Relaxed structures from a DFT study of CH3CH2CH2 adsorbed on Ru(0001)

They can include metastable forms and reference structures, such as a clean host or a free molecule. Learned potentials proposed many of the starting structures, and made any amorphous part.

A slab (C3H7Ru64), relaxed in rev-vdW-DF2 with the first 32 atoms held:
74
Lattice="10.8425 0 0 -5.4212 9.3898 0 0 0 25" pbc="T T F"
Ru 0 1.565 6
Ru 2.711 1.565 6
Ru 5.421 1.565 6
Ru 8.132 1.565 6
Ru -1.355 3.912 6
Ru 1.355 3.912 6
Ru 4.066 3.912 6
Ru 6.777 3.912 6
Ru -2.711 6.26 6
Ru 0 6.26 6
Ru 2.711 6.26 6
Ru 5.421 6.26 6
Ru -4.066 8.607 6
Ru -1.355 8.607 6
Ru 1.355 8.607 6
Ru 4.066 8.607 6
Ru 1.355 0.783 8.138
Ru 4.066 0.783 8.138
Ru 6.777 0.783 8.138
Ru 9.487 0.783 8.138
Ru 0 3.13 8.138
Ru 2.711 3.13 8.138
Ru 5.421 3.13 8.138
Ru 8.132 3.13 8.138
Ru -1.355 5.477 8.138
Ru 1.355 5.477 8.138
Ru 4.066 5.477 8.138
Ru 6.777 5.477 8.138
Ru -2.711 7.825 8.138
Ru 0 7.825 8.138
Ru 2.711 7.825 8.138
Ru 5.421 7.825 8.138
Ru -2.703 6.255 10.244
Ru 0.01 1.564 10.276
Ru 2.72 1.561 10.263
Ru 5.429 1.561 10.273
Ru 8.14 1.562 10.27
Ru -1.347 3.912 10.274
Ru 1.361 3.909 10.261
Ru 4.074 3.906 10.263
Ru 6.784 3.91 10.273
Ru 0.004 6.253 10.274
Ru 2.717 6.252 10.276
Ru 5.428 6.253 10.269
Ru -4.057 8.605 10.268
Ru -1.349 8.602 10.273
Ru 1.362 8.602 10.271
Ru 4.075 8.602 10.268
Ru 1.362 0.783 12.325
Ru 4.072 0.786 12.328
Ru 6.775 0.784 12.33
Ru 9.496 0.783 12.329
Ru 0.013 3.108 12.322
Ru 2.711 3.129 12.331
Ru 5.423 3.123 12.329
Ru 8.129 3.082 12.327
Ru 1.383 5.475 12.322
Ru 4.069 5.471 12.325
Ru 2.715 7.817 12.329
Ru 5.392 7.841 12.321
Ru 0.04 7.851 12.328
Ru -1.349 5.475 12.447
Ru 6.76 5.456 12.362
Ru -2.703 7.852 12.361
C -2.728 6.274 14.027
H -0.749 5.135 14.195
H 7.112 5.807 14.32
H -2.849 7.376 14.318
C -1.599 5.658 14.838
H -0.493 7.505 15.124
H -1.971 4.786 15.397
C -0.846 6.647 15.721
H 0.03 6.176 16.188
H -1.51 7.028 16.512

A slab (C3H7Ru64), relaxed in rev-vdW-DF2 with the first 32 atoms held:
74
Lattice="10.8425 0 0 -5.4212 9.3898 0 0 0 25" pbc="T T F"
Ru 0 1.565 6
Ru 2.711 1.565 6
Ru 5.421 1.565 6
Ru 8.132 1.565 6
Ru -1.355 3.912 6
Ru 1.355 3.912 6
Ru 4.066 3.912 6
Ru 6.777 3.912 6
Ru -2.711 6.26 6
Ru 0 6.26 6
Ru 2.711 6.26 6
Ru 5.421 6.26 6
Ru -4.066 8.607 6
Ru -1.355 8.607 6
Ru 1.355 8.607 6
Ru 4.066 8.607 6
Ru 1.355 0.783 8.138
Ru 4.066 0.783 8.138
Ru 6.777 0.783 8.138
Ru 9.487 0.783 8.138
Ru 0 3.13 8.138
Ru 2.711 3.13 8.138
Ru 5.421 3.13 8.138
Ru 8.132 3.13 8.138
Ru -1.355 5.477 8.138
Ru 1.355 5.477 8.138
Ru 4.066 5.477 8.138
Ru 6.777 5.477 8.138
Ru -2.711 7.825 8.138
Ru 0 7.825 8.138
Ru 2.711 7.825 8.138
Ru 5.421 7.825 8.138
Ru 0.013 1.565 10.269
Ru 2.719 1.558 10.271
Ru 5.422 1.564 10.265
Ru 8.138 1.567 10.266
Ru -1.349 3.906 10.266
Ru 1.358 3.912 10.275
Ru 4.077 3.913 10.276
Ru 6.786 3.905 10.266
Ru -2.703 6.257 10.264
Ru 0.013 6.262 10.264
Ru 2.717 6.253 10.267
Ru 5.423 6.263 10.264
Ru -4.065 8.604 10.269
Ru -1.342 8.605 10.27
Ru 1.361 8.608 10.273
Ru 4.077 8.606 10.271
Ru 1.37 0.779 12.329
Ru 4.056 0.779 12.329
Ru 0.004 3.133 12.328
Ru 2.716 3.13 12.333
Ru 5.424 3.132 12.327
Ru 8.137 3.175 12.329
Ru -1.351 5.48 12.328
Ru 1.345 5.454 12.327
Ru 4.081 5.456 12.326
Ru 6.777 5.479 12.328
Ru -2.709 7.823 12.329
Ru -0.035 7.806 12.326
Ru 5.465 7.809 12.325
Ru 6.787 0.793 12.363
Ru 9.486 0.789 12.361
Ru 2.714 7.841 12.409
C 8.123 0.046 14.088
H 2.731 7.144 14.195
H 7.238 0.683 14.402
H 9.02 0.667 14.395
C 2.679 8.113 14.852
H 0.524 8.036 15.111
H 3.615 8.004 15.424
C 1.44 7.924 15.718
H 1.421 6.925 16.175
H 1.415 8.681 16.517

A slab (C3H7Ru64), relaxed in rev-vdW-DF2 with the first 32 atoms held:
74
Lattice="10.8425 0 0 -5.4212 9.3898 0 0 0 25" pbc="T T F"
Ru 0 1.565 6
Ru 2.711 1.565 6
Ru 5.421 1.565 6
Ru 8.132 1.565 6
Ru -1.355 3.912 6
Ru 1.355 3.912 6
Ru 4.066 3.912 6
Ru 6.777 3.912 6
Ru -2.711 6.26 6
Ru 0 6.26 6
Ru 2.711 6.26 6
Ru 5.421 6.26 6
Ru -4.066 8.607 6
Ru -1.355 8.607 6
Ru 1.355 8.607 6
Ru 4.066 8.607 6
Ru 1.355 0.783 8.138
Ru 4.066 0.783 8.138
Ru 6.777 0.783 8.138
Ru 9.487 0.783 8.138
Ru 0 3.13 8.138
Ru 2.711 3.13 8.138
Ru 5.421 3.13 8.138
Ru 8.132 3.13 8.138
Ru -1.355 5.477 8.138
Ru 1.355 5.477 8.138
Ru 4.066 5.477 8.138
Ru 6.777 5.477 8.138
Ru -2.711 7.825 8.138
Ru 0 7.825 8.138
Ru 2.711 7.825 8.138
Ru 5.421 7.825 8.138
Ru 0.006 1.558 10.251
Ru 2.705 1.553 10.257
Ru 5.434 1.559 10.274
Ru 8.138 1.558 10.276
Ru -1.346 3.91 10.273
Ru 1.356 3.91 10.269
Ru 4.078 3.909 10.272
Ru 6.778 3.905 10.27
Ru -2.7 6.25 10.27
Ru 0.01 6.256 10.273
Ru 2.721 6.255 10.264
Ru 5.428 6.255 10.272
Ru -4.065 8.61 10.266
Ru -1.345 8.601 10.267
Ru 1.363 8.605 10.267
Ru 4.075 8.604 10.264
Ru 6.799 0.778 12.334
Ru 9.5 0.779 12.329
Ru -0.017 3.131 12.323
Ru 5.45 3.139 12.329
Ru 8.133 3.125 12.332
Ru 2.716 3.152 12.343
Ru -1.344 5.47 12.335
Ru 1.354 5.497 12.325
Ru 4.082 5.495 12.328
Ru 6.779 5.469 12.332
Ru -2.711 7.777 12.312
Ru 0.017 7.809 12.328
Ru 2.714 7.823 12.336
Ru 5.42 7.821 12.329
Ru 1.406 0.785 12.397
Ru 4.051 0.78 12.359
C 2.586 0.969 14.216
H 3.713 0.668 14.251
H 2.675 3.227 14.308
H 2.169 0.148 14.828
C 2.478 2.302 14.953
H 1.437 2.45 15.284
H 4.5 2.368 15.751
C 3.463 2.439 16.114
H 3.344 3.403 16.629
H 3.299 1.632 16.845

A slab (C3H7Ru64), relaxed in rev-vdW-DF2 with the first 32 atoms held:
74
Lattice="10.8425 0 0 -5.4212 9.3898 0 0 0 25" pbc="T T F"
Ru 0 1.565 6
Ru 2.711 1.565 6
Ru 5.421 1.565 6
Ru 8.132 1.565 6
Ru -1.355 3.912 6
Ru 1.355 3.912 6
Ru 4.066 3.912 6
Ru 6.777 3.912 6
Ru -2.711 6.26 6
Ru 0 6.26 6
Ru 2.711 6.26 6
Ru 5.421 6.26 6
Ru -4.066 8.607 6
Ru -1.355 8.607 6
Ru 1.355 8.607 6
Ru 4.066 8.607 6
Ru 1.355 0.783 8.138
Ru 4.066 0.783 8.138
Ru 6.777 0.783 8.138
Ru 9.487 0.783 8.138
Ru 0 3.13 8.138
Ru 2.711 3.13 8.138
Ru 5.421 3.13 8.138
Ru 8.132 3.13 8.138
Ru -1.355 5.477 8.138
Ru 1.355 5.477 8.138
Ru 4.066 5.477 8.138
Ru 6.777 5.477 8.138
Ru -2.711 7.825 8.138
Ru 0 7.825 8.138
Ru 2.711 7.825 8.138
Ru 5.421 7.825 8.138
Ru 5.432 1.563 10.248
Ru -0.003 1.56 10.272
Ru 2.728 1.555 10.268
Ru 8.141 1.557 10.274
Ru -1.345 3.911 10.274
Ru 1.361 3.905 10.268
Ru 4.075 3.903 10.267
Ru 6.78 3.91 10.272
Ru -2.707 6.246 10.276
Ru 0.004 6.257 10.267
Ru 2.714 6.256 10.266
Ru 5.429 6.259 10.267
Ru -4.072 8.602 10.264
Ru -1.342 8.612 10.267
Ru 1.356 8.605 10.271
Ru 4.077 8.602 10.271
Ru 6.775 0.781 12.326
Ru 9.468 0.776 12.335
Ru -0.006 3.137 12.329
Ru 5.421 3.125 12.327
Ru 8.136 3.128 12.332
Ru 2.719 3.173 12.323
Ru 6.762 5.448 12.331
Ru -1.345 5.45 12.328
Ru 1.354 5.476 12.331
Ru 4.066 5.481 12.33
Ru -2.709 7.796 12.335
Ru 0.027 7.817 12.329
Ru 2.713 7.821 12.332
Ru 5.392 7.804 12.328
Ru 1.38 0.796 12.36
Ru 4.012 0.762 12.392
C 2.835 0.461 14.211
H 1.732 0.812 14.275
H -2.74 7.585 14.29
H 3.319 1.256 14.81
H -0.329 8.285 14.839
C -2.496 8.505 14.932
C -1.147 8.246 15.585
H -3.308 8.43 15.68
H -1.116 7.26 16.069
H -0.932 9.019 16.34

A slab (C3H7Ru64), relaxed in rev-vdW-DF2 with the first 32 atoms held:
74
Lattice="10.8425 0 0 -5.4212 9.3898 0 0 0 25" pbc="T T F"
Ru 0 1.565 6
Ru 2.711 1.565 6
Ru 5.421 1.565 6
Ru 8.132 1.565 6
Ru -1.355 3.912 6
Ru 1.355 3.912 6
Ru 4.066 3.912 6
Ru 6.777 3.912 6
Ru -2.711 6.26 6
Ru 0 6.26 6
Ru 2.711 6.26 6
Ru 5.421 6.26 6
Ru -4.066 8.607 6
Ru -1.355 8.607 6
Ru 1.355 8.607 6
Ru 4.066 8.607 6
Ru 1.355 0.783 8.138
Ru 4.066 0.783 8.138
Ru 6.777 0.783 8.138
Ru 9.487 0.783 8.138
Ru 0 3.13 8.138
Ru 2.711 3.13 8.138
Ru 5.421 3.13 8.138
Ru 8.132 3.13 8.138
Ru -1.355 5.477 8.138
Ru 1.355 5.477 8.138
Ru 4.066 5.477 8.138
Ru 6.777 5.477 8.138
Ru -2.711 7.825 8.138
Ru 0 7.825 8.138
Ru 2.711 7.825 8.138
Ru 5.421 7.825 8.138
Ru 2.705 6.249 10.239
Ru 0.005 1.56 10.274
Ru 2.719 1.557 10.269
Ru 5.43 1.561 10.275
Ru 8.141 1.562 10.266
Ru -1.347 3.908 10.265
Ru 1.358 3.911 10.262
Ru 4.075 3.906 10.277
Ru 6.786 3.909 10.267
Ru -2.705 6.254 10.274
Ru 0.009 6.25 10.262
Ru 5.431 6.253 10.272
Ru -4.062 8.601 10.27
Ru -1.35 8.605 10.269
Ru 1.362 8.607 10.276
Ru 4.072 8.606 10.271
Ru 1.355 0.779 12.331
Ru 4.074 0.782 12.334
Ru 6.778 0.795 12.33
Ru 9.496 0.791 12.331
Ru 0.007 3.136 12.329
Ru 2.71 3.092 12.324
Ru 5.436 3.116 12.33
Ru 8.135 3.13 12.336
Ru -1.343 5.474 12.328
Ru 6.794 5.474 12.33
Ru -2.711 7.816 12.332
Ru -0.025 7.837 12.324
Ru 5.458 7.842 12.325
Ru 1.379 5.486 12.391
Ru 4.063 5.463 12.358
Ru 2.702 7.822 12.358
C 2.602 6.182 14.043
H 3.687 5.768 14.208
H 2.774 7.329 14.212
H 1.776 4.666 15.345
C 1.891 5.761 15.349
H 0.875 6.187 15.345
H 3.667 5.778 16.618
C 2.656 6.214 16.594
H 2.758 7.31 16.619
H 2.132 5.901 17.508
